Relaxed surfaces of Sc3CN (P3m1)

Miller indices refer to the conventional cell with roughly a = 3.2 Å, c = 8.0 Å. A slab's termination, or an adsorbate's site, needn't be the most stable one. Unless it was free, the lattice is the bulk crystal's, which may come from another functional.

A (0001) slab (2 C, 2 N and 6 Sc atoms), relaxed in r2SCAN with the first 4 atoms held:
10
Lattice="3.2828 0 0 -1.6414 2.843 0 0 0 28.0186" pbc="T T F"
C 0 1.895 11.293
Sc 1.641 0.948 12.481
Sc 0 1.895 15.537
N 1.641 0.948 16.583
Sc 0 1.895 7.507
N 1.641 0.948 8.45
Sc 0 0 10.01
Sc 0 0 18.017
C 0 1.895 19.416
Sc 1.641 0.948 20.483

A (01-13) slab (6 C, 6 N and 18 Sc atoms), relaxed in r2SCAN with the first 10 atoms held:
30
Lattice="3.2828 0 0 -1.6414 11.7537 0 0 0 25.7235" pbc="T T F"
Sc 0 7.283 11.362
C 1.641 5.778 11.573
Sc 0 4.192 11.868
N 1.641 2.478 12.299
Sc 0 1.071 12.405
Sc 1.641 9.346 13.319
C 0 7.841 13.529
Sc 1.641 6.255 13.824
N 0 4.541 14.255
Sc 1.641 3.134 14.361
Sc 0 2.939 7.468
C 1.641 1.543 7.729
Sc 0 0.035 8.13
N 0 10.082 8.502
Sc 1.641 8.744 8.617
Sc 1.641 5.237 9.417
C 0 3.732 9.53
Sc 1.641 2.13 9.951
N 0 0.417 10.341
Sc 0 10.746 10.553
Sc 0 11.452 15.258
C 1.641 9.937 15.479
Sc 0 8.323 15.748
N 1.641 6.579 16.248
Sc 0 5.153 16.296
Sc 0 1.701 17.29
C 1.641 0.274 17.407
Sc 1.641 10.387 17.662
N 0 8.65 18.027
Sc 1.641 7.396 18.193

A (01-12) slab (6 C, 6 N and 18 Sc atoms), relaxed in r2SCAN with the first 10 atoms held:
30
Lattice="3.2828 0 0 0 9.8862 0 0 0 26.7358" pbc="T T F"
Sc 1.641 8.434 12.101
Sc 1.641 1.714 12.193
C 0 3.327 12.217
Sc 1.641 4.844 12.309
N 0 9.834 12.276
Sc 0 0.183 14.427
Sc 0 3.349 14.518
C 1.641 4.962 14.543
N 1.641 1.583 14.601
Sc 0 6.479 14.634
Sc 1.641 1.446 7.626
Sc 1.641 5.199 7.578
C 0 9.827 7.635
N 0 6.51 7.723
Sc 1.641 8.312 7.681
Sc 0 0.076 9.89
C 1.641 1.684 9.852
Sc 0 6.778 9.861
Sc 0 3.198 9.965
N 1.641 8.184 9.954
Sc 1.641 1.801 16.766
Sc 1.641 4.977 16.826
N 0 3.213 16.923
C 0 6.621 16.864
Sc 1.641 8.132 16.962
Sc 0 3.518 19.039
N 1.641 4.852 19.09
Sc 0 6.572 19.102
C 1.641 8.261 19.181
Sc 0 9.662 19.342

A (01-11) slab (6 C, 6 N and 18 Sc atoms), relaxed in r2SCAN with the first 12 atoms held:
30
Lattice="3.2828 0 0 -1.6414 8.5726 0 0 0 30.218" pbc="T T F"
Sc 1.641 4.015 12.04
Sc 1.641 7.527 12.814
N 1.641 0.255 13.362
Sc 0 1.976 13.761
C 1.641 3.522 14.222
Sc 0 4.958 14.722
Sc 0 8.47 15.496
N 0 1.197 16.044
Sc 1.641 2.919 16.443
C 0 4.465 16.904
Sc 1.641 5.901 17.404
Sc 0 0.84 18.178
Sc 1.641 5.752 7.585
N 0 6.917 8.041
Sc 0 0.08 8.523
C 1.641 1.511 8.902
Sc 0 2.975 9.275
Sc 0 6.565 10.2
N 1.641 7.868 10.676
Sc 1.641 1.043 11.105
C 0 2.597 11.505
N 1.641 2.13 18.731
Sc 0 3.838 19.106
C 1.641 5.431 19.608
Sc 0 6.833 20.113
Sc 1.641 1.82 20.887
N 0 3.133 21.251
Sc 1.641 4.696 21.716
C 0 6.313 22.316
Sc 1.641 7.54 22.828
